Relaxed surfaces of NbAl3 (Pm-3m)

Miller indices refer to the conventional cell with roughly a = 4.0 Å. A slab's termination, or an adsorbate's site, needn't be the most stable one. Unless it was free, the lattice is the bulk crystal's, which may come from another functional.

A (100) slab (12 Al and 4 Nb atoms), relaxed in r2SCAN with the first 8 atoms held:
16
Lattice="3.9713 0 0 0 3.9713 0 0 0 28.6795" pbc="T T F"
Nb 0 0 11.361
Al 1.986 1.986 11.361
Al 1.986 0 13.347
Al 0 1.986 13.347
Nb 0 0 15.333
Al 1.986 1.986 15.333
Al 1.986 0 17.318
Al 0 1.986 17.318
Al 1.986 1.986 7.242
Nb 0 0 7.543
Al 1.986 0 9.346
Al 0 1.986 9.346
Nb 0 0 19.276
Al 1.986 1.986 19.333
Al 1.986 0 21.372
Al 0 1.986 21.372
